Relaxed structures from a DFT study of these cases:
- a layer of atomic F on the Al-terminated θ-CuAl2(001) surface; 5.5 F atoms/nm²
- subsurface interstitial F under the Al-terminated θ-CuAl2(001) surface
- inward diffusion of F at the Al-terminated θ-CuAl2(001) surface
- outward diffusion of F at the Al-terminated θ-CuAl2(001) surface
- the transition state for diffusion of F into the Al-terminated θ-CuAl2(001) surface

They can include metastable forms, forms that only their symmetry keeps from distorting, and reference structures, such as a clean host or a free molecule. Many lattices were held, and may come from another functional. Learned potentials proposed many of the starting structures, and made any amorphous part.

A slab (48 Al, 20 Cu and 4 F atoms), relaxed in rev-vdW-DF2 with the first 24 atoms held:
72
Lattice="8.5418 0 0 0 8.5418 0 0 0 25.7" pbc="T T F"
Al 2.135 0.783 5.5
Al 5.054 2.135 5.5
Al 7.758 2.135 5.5
Al 2.135 3.488 5.5
Al 6.406 5.054 5.5
Al 0.783 6.406 5.5
Al 3.488 6.406 5.5
Al 6.406 7.758 5.5
Cu 0 0 6.717
Cu 4.271 0 6.717
Cu 0 4.271 6.717
Cu 4.271 4.271 6.717
Al 6.406 0.783 7.934
Al 0.783 2.135 7.934
Al 3.488 2.135 7.934
Al 6.406 3.488 7.934
Al 2.135 5.054 7.934
Al 5.054 6.406 7.934
Al 7.758 6.406 7.934
Al 2.135 7.758 7.934
Cu 0 0 9.15
Cu 4.271 0 9.15
Cu 0 4.271 9.15
Cu 4.271 4.271 9.15
Al 5.045 2.14 10.348
Al 7.767 2.14 10.348
Al 0.774 6.411 10.348
Al 3.496 6.411 10.348
Al 2.135 0.784 10.363
Al 2.135 3.522 10.386
Al 6.406 5.055 10.363
Al 6.406 7.793 10.386
Cu 0.009 0.01 11.567
Cu 4.262 0.01 11.567
Cu 4.28 4.281 11.567
Cu 8.533 4.281 11.567
Al 0.772 2.14 12.746
Al 3.498 2.14 12.746
Al 5.043 6.411 12.746
Al 7.769 6.411 12.746
Al 6.406 0.809 12.757
Al 6.406 3.485 12.755
Al 2.135 5.08 12.757
Al 2.135 7.756 12.755
Cu 0.01 0.005 14.001
Cu 4.26 0.005 14
Cu 4.281 4.276 14.001
Cu 8.531 4.276 14.001
Al 2.135 3.417 15.017
Al 6.406 7.688 15.017
Al 2.136 0.72 15.212
Al 5.078 2.142 15.16
Al 7.735 2.142 15.16
Al 6.407 4.991 15.212
Al 0.807 6.412 15.16
Al 3.464 6.412 15.16
Cu 0.079 0.055 16.505
Cu 4.192 0.055 16.505
Cu 4.35 4.326 16.505
Cu 8.463 4.326 16.505
Al 6.407 0.701 17.298
Al 2.136 4.972 17.299
Al 0.853 2.27 17.386
Al 3.418 2.27 17.385
Al 5.124 6.541 17.385
Al 7.689 6.541 17.385
Al 6.407 3.872 17.91
Al 2.136 8.143 17.911
F 6.406 2.064 18.494
F 2.135 6.334 18.494
F 2.136 0.196 19.499
F 6.406 4.467 19.499

A slab (48 Al, 20 Cu and 4 F atoms), relaxed in rev-vdW-DF2 with the first 24 atoms held:
72
Lattice="8.5418 0 0 0 8.5418 0 0 0 25.7" pbc="T T F"
Al 2.135 0.783 5.5
Al 5.054 2.135 5.5
Al 7.758 2.135 5.5
Al 2.135 3.488 5.5
Al 6.406 5.054 5.5
Al 0.783 6.406 5.5
Al 3.488 6.406 5.5
Al 6.406 7.758 5.5
Cu 0 0 6.717
Cu 4.271 0 6.717
Cu 0 4.271 6.717
Cu 4.271 4.271 6.717
Al 6.406 0.783 7.934
Al 0.783 2.135 7.934
Al 3.488 2.135 7.934
Al 6.406 3.488 7.934
Al 2.135 5.054 7.934
Al 5.054 6.406 7.934
Al 7.758 6.406 7.934
Al 2.135 7.758 7.934
Cu 0 0 9.15
Cu 4.271 0 9.15
Cu 0 4.271 9.15
Cu 4.271 4.271 9.15
Al 2.134 0.776 10.343
Al 2.15 3.494 10.349
Al 6.411 7.756 10.337
Al 5.055 2.143 10.365
Al 7.784 2.131 10.377
Al 6.406 5.037 10.353
Al 0.783 6.404 10.356
Al 3.523 6.396 10.38
Cu 4.273 0.005 11.558
Cu 0.011 4.268 11.565
Cu 4.284 4.266 11.586
Cu 0.002 8.524 11.561
Al 6.413 0.77 12.739
Al 7.743 6.39 12.747
Al 2.13 7.741 12.724
Al 0.807 2.116 12.753
Al 3.496 2.154 12.769
Al 6.401 3.502 12.776
Al 2.151 5.018 12.772
Al 5.082 6.391 12.769
Cu 4.275 0.005 13.956
Cu 8.533 4.251 13.986
Cu 8.529 8.503 13.991
Cu 4.299 4.266 14.068
Al 7.685 2.087 15.011
Al 3.452 6.409 15.047
Al 2.107 0.789 15.106
Al 2.17 3.433 15.142
Al 0.748 6.363 15.123
Al 5.02 2.139 15.225
Al 6.39 7.736 15.176
Al 6.446 5.067 15.281
Cu 4.24 0.086 16.387
Cu 0.094 4.233 16.462
Cu 0.007 8.402 16.502
Cu 4.444 4.183 16.651
Al 0.715 2.036 17.295
Al 2.246 7.674 17.337
Al 6.616 3.149 17.407
Al 2.326 5.055 17.374
Al 4.955 6.486 17.408
Al 6.438 0.478 17.646
Al 8.473 6.284 17.826
Al 3.879 2.068 17.903
F 2.074 2.098 18.496
F 5.873 7.464 18.678
F 8.061 6.077 19.447
F 4.478 1.795 19.474

A slab (48 Al, 20 Cu and 4 F atoms), relaxed in rev-vdW-DF2 with the first 24 atoms held:
72
Lattice="8.5418 0 0 0 8.5418 0 0 0 25.7" pbc="T T F"
Al 2.135 0.783 5.5
Al 5.054 2.135 5.5
Al 7.758 2.135 5.5
Al 2.135 3.488 5.5
Al 6.406 5.054 5.5
Al 0.783 6.406 5.5
Al 3.488 6.406 5.5
Al 6.406 7.758 5.5
Cu 0 0 6.717
Cu 4.271 0 6.717
Cu 0 4.271 6.717
Cu 4.271 4.271 6.717
Al 6.406 0.783 7.934
Al 0.783 2.135 7.934
Al 3.488 2.135 7.934
Al 6.406 3.488 7.934
Al 2.135 5.054 7.934
Al 5.054 6.406 7.934
Al 7.758 6.406 7.934
Al 2.135 7.758 7.934
Cu 0 0 9.15
Cu 4.271 0 9.15
Cu 0 4.271 9.15
Cu 4.271 4.271 9.15
Al 2.134 3.492 10.339
Al 6.403 5.046 10.342
Al 6.399 7.759 10.346
Al 2.14 0.766 10.366
Al 5.027 2.124 10.378
Al 7.768 2.13 10.367
Al 0.77 6.405 10.374
Al 3.504 6.409 10.371
Cu 0.001 4.27 11.545
Cu 4.27 4.26 11.564
Cu 4.275 8.535 11.588
Cu 8.54 8.529 11.577
Al 0.801 2.129 12.735
Al 6.414 3.485 12.729
Al 2.142 5.049 12.73
Al 6.403 0.751 12.779
Al 3.479 2.11 12.776
Al 5.034 6.402 12.769
Al 7.723 6.4 12.764
Al 2.154 7.76 12.782
Cu 4.259 4.248 13.983
Cu 0.003 4.279 13.951
Cu 0.006 8.511 14.012
Cu 4.271 8.514 14.057
Al 7.766 2.13 15.042
Al 0.936 6.375 15.048
Al 5.104 2.093 15.107
Al 2.122 3.42 15.112
Al 6.392 5.083 15.1
Al 2.135 0.751 15.214
Al 6.393 7.77 15.233
Al 3.675 6.393 15.311
Cu 4.288 4.219 16.431
Cu 0.038 4.251 16.418
Cu 0 8.484 16.508
Cu 4.302 0.004 16.595
Al 7.671 6.323 17.232
Al 6.428 3.402 17.336
Al 3.495 2.168 17.376
Al 2.163 5.059 17.387
Al 2.121 7.605 17.422
Al 0.493 2.123 17.483
Al 6.5 0.864 17.596
F 6.364 6.234 18.536
F 2.027 2.119 18.561
Al 4.893 7.349 18.617
F 6.042 0.113 19.246
F 4.078 6.797 19.973

A slab (48 Al, 20 Cu and 4 F atoms), relaxed in rev-vdW-DF2 with the first 24 atoms held:
72
Lattice="8.5418 0 0 0 8.5418 0 0 0 25.7" pbc="T T F"
Al 2.135 0.783 5.5
Al 5.054 2.135 5.5
Al 7.758 2.135 5.5
Al 2.135 3.488 5.5
Al 6.406 5.054 5.5
Al 0.783 6.406 5.5
Al 3.488 6.406 5.5
Al 6.406 7.758 5.5
Cu 0 0 6.717
Cu 4.271 0 6.717
Cu 0 4.271 6.717
Cu 4.271 4.271 6.717
Al 6.406 0.783 7.934
Al 0.783 2.135 7.934
Al 3.488 2.135 7.934
Al 6.406 3.488 7.934
Al 2.135 5.054 7.934
Al 5.054 6.406 7.934
Al 7.758 6.406 7.934
Al 2.135 7.758 7.934
Cu 0 0 9.15
Cu 4.271 0 9.15
Cu 0 4.271 9.15
Cu 4.271 4.271 9.15
Al 2.142 0.776 10.348
Al 2.143 3.497 10.348
Al 6.399 5.046 10.348
Al 6.398 7.767 10.348
Al 5.03 2.136 10.387
Al 7.769 2.136 10.364
Al 0.772 6.406 10.364
Al 3.512 6.406 10.386
Cu -0.001 0 11.543
Cu 0 4.271 11.543
Cu 4.27 0 11.595
Cu 4.271 4.271 11.595
Al 6.392 0.773 12.742
Al 0.823 2.135 12.729
Al 6.393 3.497 12.741
Al 2.149 5.044 12.742
Al 7.718 6.406 12.729
Al 2.147 7.768 12.74
Al 3.506 2.135 12.801
Al 5.035 6.406 12.801
Cu 8.541 0 13.938
Cu 0 4.27 13.938
Cu 4.271 4.27 14.065
Cu 4.27 8.54 14.065
Al 7.612 2.134 14.984
Al 0.927 6.406 14.984
Al 2.137 0.806 15.154
Al 2.137 3.462 15.155
Al 6.404 5.077 15.154
Al 6.404 7.733 15.155
Al 4.892 2.133 15.319
Al 3.647 6.404 15.317
Cu -0.001 4.268 16.378
Cu -0.001 8.54 16.378
Cu 4.269 4.269 16.618
Cu 4.271 8.539 16.618
Al 0.654 2.133 17.274
Al 7.889 6.404 17.275
Al 6.48 0.85 17.389
Al 6.479 3.418 17.388
Al 2.06 5.121 17.388
Al 2.061 7.69 17.388
Al 3.814 2.132 17.968
Al 4.729 6.403 17.967
F 1.991 2.133 18.502
F 6.551 6.404 18.502
F 4.401 2.131 19.554
F 4.141 6.402 19.553

A slab (48 Al, 20 Cu and 4 F atoms), relaxed in rev-vdW-DF2 with the first 24 atoms held:
72
Lattice="8.5418 0 0 0 8.5418 0 0 0 25.7" pbc="T T F"
Al 2.135 0.783 5.5
Al 5.054 2.135 5.5
Al 7.758 2.135 5.5
Al 2.135 3.488 5.5
Al 6.406 5.054 5.5
Al 0.783 6.406 5.5
Al 3.488 6.406 5.5
Al 6.406 7.758 5.5
Cu 0 0 6.717
Cu 4.271 0 6.717
Cu 0 4.271 6.717
Cu 4.271 4.271 6.717
Al 6.406 0.783 7.934
Al 0.783 2.135 7.934
Al 3.488 2.135 7.934
Al 6.406 3.488 7.934
Al 2.135 5.054 7.934
Al 5.054 6.406 7.934
Al 7.758 6.406 7.934
Al 2.135 7.758 7.934
Cu 0 0 9.15
Cu 4.271 0 9.15
Cu 0 4.271 9.15
Cu 4.271 4.271 9.15
Al 2.137 0.773 10.354
Al 5.022 2.135 10.391
Al 7.764 2.136 10.361
Al 2.138 3.499 10.355
Al 6.398 5.038 10.351
Al 0.758 6.406 10.361
Al 3.511 6.406 10.367
Al 6.398 7.774 10.351
Cu 8.523 0.001 11.56
Cu 4.277 4.276 11.593
Cu 8.523 4.271 11.56
Cu 4.277 8.537 11.593
Al 0.808 2.136 12.728
Al 2.137 5.064 12.695
Al 2.137 7.751 12.694
Al 6.394 0.773 12.786
Al 3.483 2.136 12.787
Al 6.393 3.497 12.786
Al 5.026 6.407 12.817
Al 7.717 6.407 12.755
Cu 8.532 0.011 13.982
Cu 8.532 4.261 13.982
Cu 4.283 0.003 14.07
Cu 4.283 4.268 14.07
Al 0.867 6.407 15.02
Al 2.134 0.432 15.148
Al 7.719 2.137 15.105
Al 2.135 3.842 15.149
Al 5.043 2.136 15.196
Al 6.395 5.079 15.193
Al 6.395 7.734 15.194
Al 3.626 6.408 15.34
F 2.126 2.137 15.839
Cu 8.487 0.027 16.484
Cu 8.487 4.246 16.484
Cu 4.238 4.314 16.662
Cu 4.239 8.501 16.662
Al 7.812 6.407 17.3
Al 6.369 0.836 17.465
Al 6.368 3.437 17.465
Al 1.999 5.129 17.488
Al 2 7.689 17.489
Al 0.336 2.137 17.679
Al 3.741 2.137 17.74
Al 4.691 6.408 18.014
F 1.997 2.138 18.561
F 6.513 6.407 18.565
F 4.124 6.407 19.615

A slab (48 Al, 20 Cu and 4 F atoms), relaxed in rev-vdW-DF2 with the first 24 atoms held:
72
Lattice="8.5418 0 0 0 8.5418 0 0 0 25.7" pbc="T T F"
Al 2.135 0.783 5.5
Al 5.054 2.135 5.5
Al 7.758 2.135 5.5
Al 2.135 3.488 5.5
Al 6.406 5.054 5.5
Al 0.783 6.406 5.5
Al 3.488 6.406 5.5
Al 6.406 7.758 5.5
Cu 0 0 6.717
Cu 4.271 0 6.717
Cu 0 4.271 6.717
Cu 4.271 4.271 6.717
Al 6.406 0.783 7.934
Al 0.783 2.135 7.934
Al 3.488 2.135 7.934
Al 6.406 3.488 7.934
Al 2.135 5.054 7.934
Al 5.054 6.406 7.934
Al 7.758 6.406 7.934
Al 2.135 7.758 7.934
Cu 0 0 9.15
Cu 4.271 0 9.15
Cu 0 4.271 9.15
Cu 4.271 4.271 9.15
Al 6.398 5.021 10.302
Al 0.783 6.406 10.327
Al 6.398 7.791 10.302
Al 2.137 0.763 10.379
Al 5.016 2.135 10.412
Al 7.774 2.136 10.374
Al 2.137 3.509 10.378
Al 3.523 6.406 10.352
Cu 4.269 0.013 11.622
Cu 8.523 0.016 11.584
Cu 4.269 4.258 11.622
Cu 8.523 4.255 11.584
Al 6.391 0.792 12.84
Al 0.786 2.135 12.791
Al 6.391 3.478 12.839
Al 2.131 4.998 12.819
Al 8.168 6.406 12.787
Al 2.131 7.814 12.819
Al 3.496 2.135 12.852
Al 4.566 6.406 12.872
F 6.37 6.406 12.899
Cu 8.532 0.005 14.055
Cu 8.531 4.265 14.055
Cu 4.267 0.005 14.154
Cu 4.267 4.265 14.154
Al 5.044 2.135 15.242
Al 7.738 2.135 15.15
Al 0.895 6.406 15.158
Al 2.124 0.799 15.274
Al 2.123 3.472 15.274
Al 6.389 5.047 15.362
Al 3.637 6.406 15.449
Al 6.389 7.766 15.362
Cu 8.515 0.03 16.555
Cu 8.515 4.241 16.555
Cu 4.248 4.296 16.732
Cu 4.247 8.518 16.732
Al 7.9 6.406 17.433
Al 3.487 2.136 17.549
Al 2.034 5.115 17.52
Al 2.034 7.697 17.52
Al 6.384 0.853 17.557
Al 0.442 2.135 17.62
Al 6.383 3.416 17.556
Al 4.742 6.408 18.065
F 1.976 2.133 18.69
F 6.557 6.407 18.655
F 4.141 6.406 19.652

A slab (48 Al, 20 Cu and 4 F atoms), relaxed in rev-vdW-DF2 with the first 24 atoms held:
72
Lattice="8.5418 0 0 0 8.5418 0 0 0 25.7" pbc="T T F"
Al 2.135 0.783 5.5
Al 5.054 2.135 5.5
Al 7.758 2.135 5.5
Al 2.135 3.488 5.5
Al 6.406 5.054 5.5
Al 0.783 6.406 5.5
Al 3.488 6.406 5.5
Al 6.406 7.758 5.5
Cu 0 0 6.717
Cu 4.271 0 6.717
Cu 0 4.271 6.717
Cu 4.271 4.271 6.717
Al 6.406 0.783 7.934
Al 0.783 2.135 7.934
Al 3.488 2.135 7.934
Al 6.406 3.488 7.934
Al 2.135 5.054 7.934
Al 5.054 6.406 7.934
Al 7.758 6.406 7.934
Al 2.135 7.758 7.934
Cu 0 0 9.15
Cu 4.271 0 9.15
Cu 0 4.271 9.15
Cu 4.271 4.271 9.15
Al 2.138 0.741 10.305
Al 7.757 2.135 10.316
Al 2.138 3.528 10.304
Al 5.014 2.135 10.352
Al 6.398 5.035 10.378
Al 0.753 6.406 10.387
Al 3.511 6.406 10.405
Al 6.398 7.777 10.378
Cu 0.003 4.287 11.587
Cu 4.267 4.287 11.622
Cu 0.003 8.525 11.588
Cu 4.267 8.526 11.622
Al 6.404 0.728 12.835
Al 0.352 2.135 12.781
Al 6.405 3.543 12.835
Al 2.149 5.065 12.831
Al 7.742 6.406 12.82
Al 2.149 7.748 12.832
F 2.148 2.136 12.875
Al 3.946 2.136 12.853
Al 5.023 6.406 12.862
Cu 0.023 4.28 14.065
Cu 0.023 8.532 14.065
Cu 4.258 4.282 14.159
Cu 4.258 8.532 14.159
Al 0.915 6.406 15.114
Al 7.731 2.136 15.207
Al 5.009 2.136 15.317
Al 6.404 5.064 15.267
Al 6.404 7.749 15.267
Al 2.145 0.78 15.38
Al 2.145 3.49 15.381
Al 3.63 6.407 15.409
Cu 8.51 0.021 16.569
Cu 8.509 4.253 16.567
Cu 4.265 4.318 16.744
Cu 4.266 8.495 16.744
Al 7.818 6.408 17.371
Al 2.028 5.129 17.545
Al 2.029 7.687 17.546
Al 6.399 0.85 17.55
Al 0.538 2.138 17.607
Al 3.589 2.135 17.65
Al 6.399 3.424 17.551
Al 4.683 6.405 18.113
F 6.514 6.407 18.631
F 2.036 2.139 18.739
F 4.141 6.408 19.722

A slab (48 Al, 20 Cu and 4 F atoms), relaxed in rev-vdW-DF2 with the first 24 atoms held:
72
Lattice="8.5418 0 0 0 8.5418 0 0 0 25.7" pbc="T T F"
Al 2.135 0.783 5.5
Al 5.054 2.135 5.5
Al 7.758 2.135 5.5
Al 2.135 3.488 5.5
Al 6.406 5.054 5.5
Al 0.783 6.406 5.5
Al 3.488 6.406 5.5
Al 6.406 7.758 5.5
Cu 0 0 6.717
Cu 4.271 0 6.717
Cu 0 4.271 6.717
Cu 4.271 4.271 6.717
Al 6.406 0.783 7.934
Al 0.783 2.135 7.934
Al 3.488 2.135 7.934
Al 6.406 3.488 7.934
Al 2.135 5.054 7.934
Al 5.054 6.406 7.934
Al 7.758 6.406 7.934
Al 2.135 7.758 7.934
Cu 0 0 9.15
Cu 4.271 0 9.15
Cu 0 4.271 9.15
Cu 4.271 4.271 9.15
Al 2.14 0.763 10.319
Al 2.14 3.507 10.32
Al 0.756 6.406 10.325
Al 3.521 6.406 10.33
Al 5.019 2.135 10.405
Al 7.772 2.135 10.379
Al 6.399 5.029 10.375
Al 6.399 7.783 10.375
Cu 4.285 4.281 11.623
Cu 8.525 4.278 11.592
Cu 4.285 8.532 11.622
Cu 8.525 8.535 11.591
Al 6.393 0.757 12.833
Al 0.759 2.136 12.806
Al 6.393 3.514 12.833
Al 2.139 4.606 12.817
Al 7.724 6.407 12.828
Al 2.139 8.207 12.817
Al 3.526 2.135 12.864
Al 5.067 6.406 12.87
F 2.165 6.407 13.047
Cu 8.529 4.28 14.064
Cu 8.529 8.533 14.064
Cu 4.27 4.282 14.156
Cu 4.27 8.532 14.155
Al 7.738 2.136 15.161
Al 0.781 6.407 15.239
Al 2.119 0.799 15.33
Al 5.032 2.136 15.252
Al 2.119 3.475 15.332
Al 6.398 5.065 15.277
Al 6.398 7.747 15.276
Al 3.675 6.407 15.489
Cu 8.488 0.018 16.577
Cu 8.487 4.254 16.578
Cu 4.248 4.301 16.741
Cu 4.248 8.513 16.74
Al 6.372 0.852 17.543
Al 6.372 3.419 17.543
Al 2.023 5.118 17.536
Al 7.855 6.407 17.479
Al 2.024 7.698 17.535
Al 0.438 2.136 17.628
Al 3.518 2.136 17.586
Al 4.673 6.407 18.111
F 1.976 2.136 18.695
F 6.496 6.407 18.666
F 4.106 6.408 19.71

A slab (48 Al, 20 Cu and 4 F atoms), relaxed in rev-vdW-DF2 with the first 24 atoms held:
72
Lattice="8.5418 0 0 0 8.5418 0 0 0 25.7" pbc="T T F"
Al 2.135 0.783 5.5
Al 5.054 2.135 5.5
Al 7.758 2.135 5.5
Al 2.135 3.488 5.5
Al 6.406 5.054 5.5
Al 0.783 6.406 5.5
Al 3.488 6.406 5.5
Al 6.406 7.758 5.5
Cu 0 0 6.717
Cu 4.271 0 6.717
Cu 0 4.271 6.717
Cu 4.271 4.271 6.717
Al 6.406 0.783 7.934
Al 0.783 2.135 7.934
Al 3.488 2.135 7.934
Al 6.406 3.488 7.934
Al 2.135 5.054 7.934
Al 5.054 6.406 7.934
Al 7.758 6.406 7.934
Al 2.135 7.758 7.934
Cu 0 0 9.15
Cu 4.271 0 9.15
Cu 0 4.271 9.15
Cu 4.271 4.271 9.15
Al 4.981 2.135 10.317
Al 7.815 2.135 10.296
Al 6.401 5.028 10.339
Al 6.401 7.785 10.338
Al 2.142 0.756 10.379
Al 2.141 3.514 10.378
Al 0.765 6.406 10.392
Al 3.517 6.406 10.407
Cu 0.016 0.004 11.594
Cu 4.26 0.006 11.627
Cu 0.015 4.265 11.594
Cu 4.26 4.262 11.626
Al 0.82 2.134 12.818
F 6.406 2.134 12.78
Al 2.158 5.029 12.824
Al 7.773 6.405 12.832
Al 2.158 7.783 12.824
Al 6.407 0.329 12.862
Al 3.481 2.134 12.887
Al 6.407 3.938 12.861
Al 4.997 6.405 12.878
Cu 0.033 0.006 14.069
Cu 0.034 4.263 14.07
Cu 4.278 0.004 14.168
Cu 4.279 4.264 14.168
Al 0.919 6.405 15.122
Al 2.148 0.797 15.286
Al 5.057 2.134 15.34
Al 7.811 2.134 15.259
Al 2.149 3.474 15.286
Al 6.424 5.064 15.355
Al 3.655 6.404 15.42
Al 6.423 7.743 15.356
Cu 0.008 0.02 16.582
Cu 0.008 4.245 16.583
Cu 4.283 4.301 16.753
Cu 4.284 8.508 16.753
Al 2.075 5.118 17.532
Al 7.945 6.404 17.455
Al 2.076 7.692 17.531
Al 6.412 0.835 17.59
Al 3.453 2.133 17.551
Al 6.412 3.432 17.59
Al 0.399 2.132 17.714
Al 4.747 6.406 18.101
F 1.968 2.133 18.725
F 6.579 6.404 18.651
F 4.185 6.405 19.702

A slab (48 Al, 20 Cu and 4 F atoms), relaxed in rev-vdW-DF2 with the first 24 atoms held:
72
Lattice="8.5418 0 0 0 8.5418 0 0 0 25.7" pbc="T T F"
Al 2.135 0.783 5.5
Al 5.054 2.135 5.5
Al 7.758 2.135 5.5
Al 2.135 3.488 5.5
Al 6.406 5.054 5.5
Al 0.783 6.406 5.5
Al 3.488 6.406 5.5
Al 6.406 7.758 5.5
Cu 0 0 6.717
Cu 4.271 0 6.717
Cu 0 4.271 6.717
Cu 4.271 4.271 6.717
Al 6.406 0.783 7.934
Al 0.783 2.135 7.934
Al 3.488 2.135 7.934
Al 6.406 3.488 7.934
Al 2.135 5.054 7.934
Al 5.054 6.406 7.934
Al 7.758 6.406 7.934
Al 2.135 7.758 7.934
Cu 0 0 9.15
Cu 4.271 0 9.15
Cu 0 4.271 9.15
Cu 4.271 4.271 9.15
Al 6.399 5.044 10.339
Al 6.398 7.75 10.332
Al 2.132 0.771 10.354
Al 5.031 2.135 10.37
Al 7.751 2.135 10.352
Al 2.135 3.489 10.35
Al 0.76 6.406 10.367
Al 3.5 6.403 10.357
Cu 4.264 4.278 11.565
Cu 8.536 4.271 11.553
Cu 4.27 8.531 11.574
Cu 8.522 8.535 11.567
Al 0.787 2.13 12.741
Al 6.392 0.761 12.795
Al 3.485 2.131 12.755
Al 6.397 3.507 12.764
Al 2.14 5.052 12.756
Al 5.031 6.398 12.801
Al 7.701 6.398 12.782
Al 2.134 7.756 12.761
Cu 4.264 4.261 14.001
Cu 8.527 4.277 13.963
Cu 4.254 8.519 14.01
Cu 8.521 8.507 13.984
Al 0.913 6.376 15.027
Al 5.111 2.096 15.071
Al 7.784 2.107 15.063
Al 2.123 3.428 15.115
Al 2.112 0.776 15.155
Al 6.413 5.075 15.243
Al 3.712 6.388 15.337
Al 6.402 7.776 15.304
Cu 0.015 4.212 16.439
Cu 4.286 0.068 16.49
Cu 4.291 4.16 16.464
Cu 0.032 8.467 16.462
Al 3.467 2.121 17.436
Al 6.396 3.188 17.355
Al 2.193 5.063 17.385
Al 2.211 7.647 17.407
Al 0.363 2.056 17.567
Al 8.186 6.331 17.559
Al 6.436 0.536 17.826
F 1.947 2.108 18.563
F 7.404 6.15 19.172
F 4.687 6.42 19.618
Al 6.084 7.366 19.746
F 6.558 7.74 21.31

A slab (48 Al, 20 Cu and 4 F atoms), relaxed in rev-vdW-DF2 with the first 24 atoms held:
72
Lattice="8.5418 0 0 0 8.5418 0 0 0 25.7" pbc="T T F"
Al 2.135 0.783 5.5
Al 5.054 2.135 5.5
Al 7.758 2.135 5.5
Al 2.135 3.488 5.5
Al 6.406 5.054 5.5
Al 0.783 6.406 5.5
Al 3.488 6.406 5.5
Al 6.406 7.758 5.5
Cu 0 0 6.717
Cu 4.271 0 6.717
Cu 0 4.271 6.717
Cu 4.271 4.271 6.717
Al 6.406 0.783 7.934
Al 0.783 2.135 7.934
Al 3.488 2.135 7.934
Al 6.406 3.488 7.934
Al 2.135 5.054 7.934
Al 5.054 6.406 7.934
Al 7.758 6.406 7.934
Al 2.135 7.758 7.934
Cu 0 0 9.15
Cu 4.271 0 9.15
Cu 0 4.271 9.15
Cu 4.271 4.271 9.15
Al 7.771 2.136 10.347
Al 6.398 5.049 10.349
Al 6.398 7.766 10.349
Al 2.137 0.769 10.352
Al 5.019 2.136 10.372
Al 2.138 3.508 10.354
Al 0.768 6.408 10.374
Al 3.505 6.408 10.38
Cu 0.006 0.006 11.56
Cu 4.253 0 11.589
Cu 0.005 4.269 11.56
Cu 4.255 4.276 11.589
Al 6.395 0.787 12.69
Al 0.8 2.138 12.745
Al 6.396 3.485 12.692
Al 7.719 6.41 12.727
Al 3.487 2.139 12.791
Al 2.134 5.048 12.774
Al 5.05 6.41 12.777
Al 2.133 7.769 12.775
Cu 0.006 4.285 13.984
Cu 0.006 8.536 13.983
Cu 4.241 4.298 14.058
Cu 4.242 8.524 14.059
Al 5.022 2.14 15.143
Al 7.738 2.141 15.067
Al 6.4 4.713 15.143
Al 0.853 6.412 15.074
Al 6.399 8.115 15.147
Al 2.132 0.816 15.196
Al 2.133 3.469 15.199
Al 3.527 6.411 15.292
F 6.423 6.414 15.802
Cu 8.536 0.028 16.489
Cu 8.533 4.257 16.489
Cu 4.267 4.311 16.625
Cu 4.267 8.511 16.626
Al 0.623 2.142 17.434
Al 2.083 5.109 17.438
Al 2.086 7.719 17.436
Al 6.408 0.86 17.495
Al 3.609 2.14 17.502
Al 6.408 3.419 17.491
Al 8.162 6.413 17.573
Al 4.746 6.414 18.002
F 6.602 6.411 18.515
F 2.078 2.141 18.614
F 4.205 6.41 19.609

A slab (48 Al, 20 Cu and 4 F atoms), relaxed in rev-vdW-DF2 with the first 24 atoms held:
72
Lattice="8.5418 0 0 0 8.5418 0 0 0 25.7" pbc="T T F"
Al 2.135 0.783 5.5
Al 5.054 2.135 5.5
Al 7.758 2.135 5.5
Al 2.135 3.488 5.5
Al 6.406 5.054 5.5
Al 0.783 6.406 5.5
Al 3.488 6.406 5.5
Al 6.406 7.758 5.5
Cu 0 0 6.717
Cu 4.271 0 6.717
Cu 0 4.271 6.717
Cu 4.271 4.271 6.717
Al 6.406 0.783 7.934
Al 0.783 2.135 7.934
Al 3.488 2.135 7.934
Al 6.406 3.488 7.934
Al 2.135 5.054 7.934
Al 5.054 6.406 7.934
Al 7.758 6.406 7.934
Al 2.135 7.758 7.934
Cu 0 0 9.15
Cu 4.271 0 9.15
Cu 0 4.271 9.15
Cu 4.271 4.271 9.15
Al 6.402 5.042 10.34
Al 6.4 7.748 10.332
Al 2.134 0.77 10.353
Al 5.035 2.133 10.369
Al 7.752 2.134 10.353
Al 2.137 3.49 10.35
Al 0.763 6.404 10.366
Al 3.503 6.403 10.36
Cu 4.269 4.275 11.566
Cu 8.541 4.27 11.555
Cu 4.272 8.53 11.574
Cu 8.526 8.533 11.567
Al 0.788 2.127 12.743
Al 6.397 0.756 12.794
Al 3.489 2.127 12.756
Al 6.404 3.502 12.767
Al 2.146 5.05 12.76
Al 5.036 6.395 12.803
Al 7.707 6.396 12.783
Al 2.137 7.751 12.76
Cu 4.27 4.256 14.001
Cu 8.532 4.274 13.967
Cu 4.257 8.515 14.009
Cu 8.525 8.503 13.984
Al 0.912 6.371 15.036
Al 2.115 0.774 15.149
Al 5.119 2.089 15.068
Al 7.794 2.1 15.068
Al 2.127 3.427 15.11
Al 6.422 5.071 15.25
Al 3.722 6.381 15.339
Al 6.409 7.771 15.301
Cu 0.024 4.207 16.447
Cu 4.295 0.068 16.485
Cu 4.306 4.149 16.461
Cu 0.039 8.454 16.465
Al 3.458 2.118 17.426
Al 6.403 3.173 17.355
Al 2.222 5.052 17.389
Al 2.228 7.645 17.394
Al 0.359 2.043 17.579
Al 8.26 6.322 17.601
Al 6.444 0.506 17.836
F 1.949 2.088 18.568
F 7.481 6.151 19.216
F 4.74 6.306 19.521
Al 6.09 7.305 19.742
F 6.471 7.649 21.336
